Relaxed surfaces of BaHfB2O6 (R-3)

Miller indices refer to the conventional cell with roughly a = 5.2 Å, c = 16.9 Å. A slab's termination, or an adsorbate's site, needn't be the most stable one. Unless it was free, the lattice is the bulk crystal's, which may come from another functional.

A (0001) slab (12 B, 6 Ba, 6 Hf and 36 O atoms), relaxed in r2SCAN+rVV10:
60
Lattice="5.1597 0 0 0 8.9369 0 0 0 32.4814" pbc="T T F"
Ba 0.088 8.899 8.546
O 1.297 2.287 9.118
O 2.657 8.83 9.176
O 4.153 2.175 9.442
B 0.131 2.95 9.429
B 2.648 7.49 9.561
O 0.1 4.258 9.723
O 1.448 6.895 9.748
O 3.851 6.875 9.655
Hf 2.576 1.56 10.548
Hf 0.028 5.876 10.853
O 0.963 0.663 11.452
B 5.037 8.86 11.84
O 3.803 0.53 11.879
O 2.523 3.07 11.876
B 2.549 4.437 12.012
O 3.737 5.095 12.083
O 1.382 5.113 12.194
O 0 7.545 12.17
Ba 5.091 2.912 13.434
Ba 2.581 7.416 13.437
O 1.409 0.628 14.827
B 2.472 1.492 15.001
O 2.249 2.849 14.967
O 4.195 4.962 15.043
O 3.746 0.997 15.101
O 1.328 5.619 15.085
B 5.156 5.941 15.104
O 4.771 7.256 15.134
Hf 0 0 16.241
Hf 2.58 4.468 16.241
O 0.389 1.681 17.347
B 0.003 2.996 17.378
O 3.832 3.318 17.396
O 0.964 3.975 17.439
O 1.414 7.94 17.381
O 2.911 6.088 17.515
B 2.688 7.444 17.481
O 3.751 8.309 17.654
Ba 2.578 1.521 19.045
Ba 0.069 6.025 19.048
O 0 1.392 20.312
O 3.778 3.824 20.288
O 1.423 3.842 20.399
B 2.611 4.5 20.47
B 0.122 0.077 20.642
O 2.636 5.867 20.606
O 1.357 8.407 20.603
O 4.196 8.274 21.03
Hf 5.132 3.061 21.628
Hf 2.583 7.377 21.934
O 3.711 2.042 22.734
O 1.309 2.062 22.827
O 5.06 4.679 22.758
B 2.512 1.446 22.921
O 1.007 6.762 23.04
B 5.029 5.987 23.053
O 2.503 0.107 23.306
O 3.863 6.65 23.363
Ba 5.072 0.038 23.935

A (01-12) slab (6 B, 3 Ba, 3 Hf and 18 O atoms), relaxed in r2SCAN+rVV10:
30
Lattice="5.1597 0 0 0 6.3082 0 0 0 29.8317" pbc="T T F"
B 4.95 5.324 9.746
O 1.15 5.435 9.651
O 4.05 0.08 9.779
O 4.306 4.138 10.047
Hf 2.704 5.221 10.92
Ba 5.151 1.985 11.135
O 2.328 3.334 11.694
O 1.266 6.028 12.283
O 4.002 5.9 12.469
B 0.114 5.626 12.925
B 2.542 2.821 12.959
O 3.816 2.657 13.421
O 1.482 2.375 13.698
O 0.244 5.009 14.147
Hf 0 3.132 14.916
Ba 2.58 6.286 14.916
O 4.915 1.254 15.685
O 3.678 3.888 16.134
O 1.344 3.607 16.411
B 5.045 0.637 16.907
B 2.618 3.443 16.873
O 1.158 0.364 17.363
O 3.894 0.236 17.549
O 2.832 2.929 18.138
Ba 0.009 4.279 18.696
Hf 2.456 1.043 18.912
O 0.853 2.125 19.785
B 0.21 0.94 20.086
O 1.11 6.183 20.052
O 4.009 0.828 20.18

A (10-17) slab (20 B, 10 Ba, 10 Hf and 60 O atoms), relaxed in r2SCAN+rVV10:
100
Lattice="10.3194 0 0 -2.5799 11.8164 0 0 0 26.3136" pbc="T T F"
O 6.355 9.056 8.075
O 1.084 8.859 8.187
Ba 7.768 11.425 8.246
O -1.308 9.074 8.312
B -0.026 9.55 8.54
O 4.001 9.024 8.636
B 5.208 9.617 8.617
O 5.206 4.451 8.949
O 0.005 4.479 9.122
O 0.031 10.8 9.128
B 5.011 5.739 9.181
O 3.72 6.292 9.206
Hf 7.599 7.839 9.166
Hf 2.475 7.877 9.217
O 5.411 10.865 9.18
B -0.088 5.769 9.423
O -1.348 6.422 9.457
O 6.079 6.597 9.549
O 1.003 6.546 9.844
Ba 2.535 4.001 10.047
Ba 7.628 3.983 10
O 1.092 1.097 10.122
O 9.073 1.434 10.137
O 6.243 1.168 10.227
O 3.868 1.501 10.268
B -0.002 1.783 10.613
B 5.14 1.873 10.61
Hf 7.726 0.045 10.94
O 7.525 8.714 10.933
Hf 0.105 11.81 10.905
O 2.45 8.628 11.056
O 5.324 2.983 11.386
O 0.165 2.768 11.523
B 2.709 9.933 11.477
B 7.841 9.979 11.463
O -1.174 10.287 11.67
O 3.997 10.309 11.695
O 1.663 10.758 11.759
O 6.832 10.838 11.762
O 3.795 5.321 12.222
Ba 0.024 7.718 12.221
Ba 5.151 7.749 12.229
O 8.966 5.194 12.301
O 6.613 5.27 12.37
O 1.473 5.18 12.564
O 2.457 0.921 12.771
O 7.611 0.953 12.819
B 2.656 5.818 12.819
B 7.816 5.791 12.762
Hf 5.157 3.997 13.111
Hf 0.003 3.901 13.202
B 2.503 2.079 13.495
O 7.868 6.944 13.495
O 2.703 6.977 13.542
B 7.663 2.106 13.552
O 3.687 2.717 13.749
O 8.866 2.627 13.943
O 6.513 2.704 14.013
Ba 0.009 0.149 14.085
Ba 5.136 0.179 14.093
O 1.365 2.576 14.091
O 6.067 8.875 14.551
O 0.917 8.956 14.555
O -1.417 9.405 14.619
O 3.754 9.427 14.643
O 4.995 5.129 14.79
B -0.129 9.781 14.836
O -0.164 4.914 14.927
B 5.058 9.735 14.851
O 0.13 11.086 15.257
Hf 2.474 7.904 15.409
Hf 7.753 7.853 15.374
O 5.375 11 15.381
B 0.02 6.025 15.703
B 5.162 6.114 15.7
O 1.291 6.396 16.046
O -1.083 6.729 16.086
O 6.406 6.464 16.177
O 4.068 6.8 16.192
Ba 2.625 3.896 16.267
Ba 7.851 3.915 16.314
O 4.156 1.351 16.47
O 9.4 1.301 16.765
O 6.507 1.476 16.857
B 5.248 2.128 16.89
Hf 2.685 0.02 17.097
Hf 7.88 0.058 17.148
O 1.44 1.605 17.107
B 0.149 2.159 17.132
O 7.488 8.849 17.134
O 5.155 3.418 17.192
O 2.549 8.914 17.185
O -0.046 3.447 17.365
B 7.691 10.097 17.696
O -1.421 10.69 17.678
B 2.606 10.164 17.774
O 3.888 10.64 18.002
Ba 5.131 8.289 18.068
O 1.496 10.855 18.127
O 6.544 10.658 18.239

A (10-14) slab (8 B, 4 Ba, 4 Hf and 24 O atoms), relaxed in r2SCAN+rVV10:
40
Lattice="5.1597 0 0 0 8.1496 0 0 0 27.0141" pbc="T T F"
O 5.034 7.423 8.19
O 1.025 3.77 8.284
B 5.044 0.475 8.748
O 3.824 4.068 8.806
Ba 2.443 6.707 8.877
B 0.003 4.313 9.022
O 3.857 1.173 9.053
Hf 2.44 2.594 9.135
O 1.066 1.077 9.22
O 0.372 5.135 10.068
O 2.302 2.819 11.092
O 3.654 6.965 11.408
O 1.323 7.294 11.727
Ba 5.089 1.528 11.886
B 2.628 3.84 11.988
Hf 0.04 5.69 11.973
B 2.619 7.564 12.089
O 3.943 4.068 12.247
O 1.639 4.523 12.621
O 2.886 0.359 13.037
O 4.853 6.14 13.977
O 0.941 1.976 14.393
O 3.797 2.431 14.767
B 5.121 7.084 14.925
Hf 2.54 0.809 15.041
B 5.111 2.659 15.026
Ba 2.65 4.971 15.128
O 1.257 7.355 15.287
O 4.086 7.684 15.606
O 0.278 3.68 15.922
O 2.208 1.364 16.946
O 1.514 5.422 17.794
Hf 0.14 3.905 17.879
B 2.577 2.186 17.992
O 3.883 5.326 17.961
Ba 0.137 7.942 18.137
O 3.915 2.431 18.208
B 2.696 6.024 18.266
O 1.555 2.729 18.73
O 2.706 7.226 18.824

A (10-14) slab (12 B, 6 Ba, 6 Hf and 36 O atoms), relaxed in r2SCAN+rVV10 with the first 20 atoms held:
60
Lattice="5.1597 0 0 0 8.1496 0 0 0 33.1117" pbc="T T F"
O 4.892 6.048 13.998
O 1.029 2.075 14.533
O 3.863 2.415 14.849
B 0 7.049 14.894
Hf 2.58 0.808 15.031
Ba 2.58 4.883 15.031
B 0 2.717 15.169
O 1.297 7.351 15.214
O 4.131 7.691 15.53
O 0.268 3.717 16.065
O 2.312 1.165 17.046
O 3.609 5.342 17.581
B 2.58 2.166 17.943
O 1.283 5.681 17.898
Ba 0 0 18.08
Hf 0 4.075 18.08
B 2.58 5.984 18.218
O 3.877 2.468 18.262
O 1.551 2.808 18.579
O 2.848 6.984 19.114
O 5.062 7.386 8.206
O 1.004 3.807 8.252
B 4.965 0.458 8.715
O 3.792 4.017 8.776
O 3.713 1.091 8.857
Ba 2.409 6.667 8.87
B 5.119 4.299 8.998
Hf 2.378 2.562 9.08
O 0.908 1.139 9.27
O 0.298 5.114 10.061
O 2.348 2.757 11.044
O 3.632 6.982 11.436
O 1.3 7.278 11.766
B 2.596 3.792 11.941
Ba 5.142 1.586 11.984
Hf 0.001 5.68 11.967
B 2.593 7.589 12.097
O 3.881 4.075 12.271
O 1.55 4.42 12.536
O 2.848 0.431 13.01
O 4.892 4.452 20.102
O 1.03 0.463 20.576
O 3.859 0.808 20.84
B 5.146 5.443 21.015
Ba 2.597 3.297 21.127
Hf 2.579 7.353 21.144
B 5.144 1.09 21.171
O 1.28 5.755 21.346
O 4.108 6.051 21.676
O 0.231 2.126 22.068
O 2.282 7.918 23.051
O 1.672 3.744 23.842
Hf 0.202 2.32 24.032
B 2.62 0.584 24.113
Ba 0.171 6.366 24.242
O 3.948 0.866 24.336
O 4.027 3.792 24.255
B 2.774 4.425 24.396
O 1.575 1.076 24.859
O 2.678 5.646 24.905

A (10-17) slab (32 B, 16 Ba, 16 Hf and 96 O atoms), relaxed in r2SCAN+rVV10 with the first 58 atoms held:
160
Lattice="10.3194 0 0 -2.5799 11.8164 0 0 0 32.6218" pbc="T T F"
O 2.848 7.026 13.405
O 8.008 7.026 13.405
B 2.58 2.069 13.516
B 7.74 2.069 13.516
O 3.877 2.444 13.747
O 9.036 2.444 13.747
O 1.551 2.853 13.966
O 6.711 2.853 13.966
Ba 0 0.012 14.208
Ba 5.16 0.012 14.208
O 1.029 8.987 14.451
O 6.189 8.987 14.451
O -1.297 9.397 14.669
O 3.863 9.397 14.669
B 0 9.771 14.9
B 5.16 9.771 14.9
O -0.268 4.814 15.011
O 4.892 4.814 15.011
Hf 2.58 7.892 15.26
Hf 7.74 7.892 15.26
O 0.268 10.969 15.508
O 5.428 10.969 15.508
B 0 6.012 15.619
B 5.16 6.012 15.619
O 1.297 6.386 15.85
O 6.457 6.386 15.85
O -1.029 6.796 16.068
O 4.131 6.796 16.068
Ba 2.58 3.955 16.311
Ba 7.74 3.955 16.311
O 1.029 1.113 16.553
O 6.189 1.113 16.553
O 3.863 1.523 16.772
O 9.023 1.523 16.772
B 0 1.898 17.003
B 5.16 1.898 17.003
O 2.312 8.757 17.114
O 7.472 8.757 17.114
Hf 2.58 0.018 17.362
Hf 7.74 0.018 17.362
O 0.268 3.095 17.61
O 5.428 3.095 17.61
B 2.58 9.954 17.722
B 7.74 9.954 17.722
O -1.283 10.329 17.953
O 3.877 10.329 17.953
O 1.551 10.739 18.171
O 6.711 10.739 18.171
Ba 0 7.897 18.414
Ba 5.16 7.897 18.414
O 3.609 5.056 18.656
O 8.768 5.056 18.656
O 1.283 5.466 18.875
O 6.443 5.466 18.875
B 2.58 5.84 19.105
B 7.74 5.84 19.105
O 2.312 0.883 19.217
O 7.472 0.883 19.217
O 6.393 9.107 8.054
O 1.127 8.997 8.211
O -1.264 9.162 8.302
Ba 7.788 11.488 8.267
O 4.039 9.066 8.573
B 0.005 9.665 8.56
B 5.242 9.667 8.595
O 5.167 4.519 8.915
O -0.029 4.519 8.952
Hf 7.655 7.898 9.124
B 5.063 5.796 9.243
Hf 2.507 7.94 9.183
O 0.025 10.903 9.17
O 5.437 10.901 9.191
B -0.057 5.8 9.296
O 3.826 6.417 9.46
O -1.282 6.497 9.451
O 6.197 6.59 9.533
O 1.083 6.53 9.655
Ba 7.651 4.046 9.951
Ba 2.533 4.061 9.971
O 1.067 1.146 10.137
O 6.201 1.156 10.212
O 9.052 1.517 10.276
O 3.853 1.601 10.45
B 0.012 1.888 10.629
B 5.169 1.922 10.667
O 7.542 8.752 10.89
Hf 2.648 0.064 10.982
Hf 7.701 0.076 10.97
O 2.396 8.689 10.999
O 0.27 2.976 11.392
O 5.473 3.056 11.372
B 2.66 9.98 11.457
B 7.81 10.013 11.457
O -1.214 10.34 11.684
O 3.952 10.329 11.677
O 1.619 10.789 11.778
O 6.776 10.825 11.774
Ba -0.015 7.824 12.118
Ba 5.132 7.833 12.111
O 3.628 5.07 12.325
O 8.787 5.069 12.315
O 1.295 5.439 12.57
O 6.453 5.458 12.55
B 2.588 5.824 12.796
B 7.748 5.828 12.787
O 2.317 0.882 12.873
O 7.485 0.886 12.871
Hf 0 3.93 13.156
Hf 5.163 3.936 13.152
Hf 0 3.979 19.466
Hf 5.156 3.974 19.47
O 8.003 7.027 19.748
B 2.571 2.081 19.835
B 7.731 2.085 19.825
O 2.834 7.023 19.751
O 3.867 2.452 20.072
O 9.025 2.47 20.052
O 1.532 2.841 20.306
O 6.691 2.84 20.297
Ba 0.015 0.086 20.504
Ba 5.188 0.076 20.511
O 0.964 8.901 20.848
O 6.121 8.937 20.843
O -1.366 9.386 20.937
O 3.787 9.396 20.945
O -0.27 4.934 21.23
O 4.846 4.853 21.25
B -0.071 9.713 21.165
B 5.079 9.746 21.165
Hf 7.671 7.845 21.639
O 5.344 11.037 21.622
Hf 2.619 7.834 21.651
O 0.198 10.974 21.732
B -0.012 6.021 21.992
B 5.15 5.988 21.955
O 6.466 6.308 22.172
O 1.267 6.392 22.346
O 4.118 6.754 22.409
O -1.067 6.764 22.485
Ba 7.786 3.849 22.651
Ba 2.669 3.864 22.671
O 9.236 1.379 22.966
O 4.122 1.32 23.088
O 1.282 1.413 23.171
O 6.493 1.492 23.162
B 0.057 2.11 23.326
B 5.257 2.114 23.378
O 2.303 8.825 23.43
Hf 5.232 11.786 23.439
Hf 2.664 0.012 23.498
O 7.715 8.823 23.451
O 0.029 3.39 23.67
O 5.152 3.391 23.706
B 2.497 10.058 24.027
O 3.701 10.66 24.049
B 7.735 10.061 24.062
O -1.316 10.564 24.319
Ba -0.048 8.238 24.355
O 6.612 10.729 24.41
O 1.347 10.619 24.568

A (01-12) slab (10 B, 5 Ba, 5 Hf and 30 O atoms), relaxed in r2SCAN+rVV10 with the first 18 atoms held:
50
Lattice="5.1597 0 0 0 6.3082 0 0 0 37.7093" pbc="T T F"
O 4.892 1.276 15.778
O 3.609 3.939 16.013
O 1.283 3.719 16.422
B 2.58 3.488 16.796
B 0 0.666 16.974
O 1.297 0.434 17.348
O 4.131 0.215 17.758
O 2.848 2.878 17.993
Hf 2.58 1.022 18.855
Ba 0 4.176 18.855
O 2.312 5.474 19.716
O 1.029 1.828 19.952
O 3.863 1.609 20.361
B 0 1.378 20.735
B 2.58 4.864 20.913
O 3.877 4.632 21.287
O 1.551 4.413 21.696
O 0.268 0.768 21.932
O 1.149 5.379 9.639
B 4.946 5.287 9.726
O 4.059 0.052 9.763
O 4.29 4.104 10.02
Hf 2.707 5.196 10.905
Ba 5.155 1.968 11.129
O 2.331 3.327 11.726
O 1.281 6.039 12.259
O 4.017 5.879 12.438
B 0.131 5.616 12.896
B 2.554 2.795 12.983
O 3.834 2.59 13.419
O 1.499 2.368 13.74
O 0.264 4.998 14.112
Hf 5.154 3.139 14.93
Ba 2.615 6.28 14.868
Ba 2.544 2.071 22.841
Hf 0.006 5.212 22.78
O 4.896 3.353 23.597
O 3.661 5.983 23.969
O 1.326 5.761 24.29
B 2.605 5.556 24.727
B 5.028 2.735 24.814
O 1.143 2.473 25.271
O 3.879 2.312 25.45
O 2.829 5.024 25.983
Ba 0.005 0.075 26.58
Hf 2.453 3.156 26.805
O 0.87 4.247 27.689
O 1.101 1.991 27.946
B 0.214 3.064 27.983
O 4.011 2.972 28.07
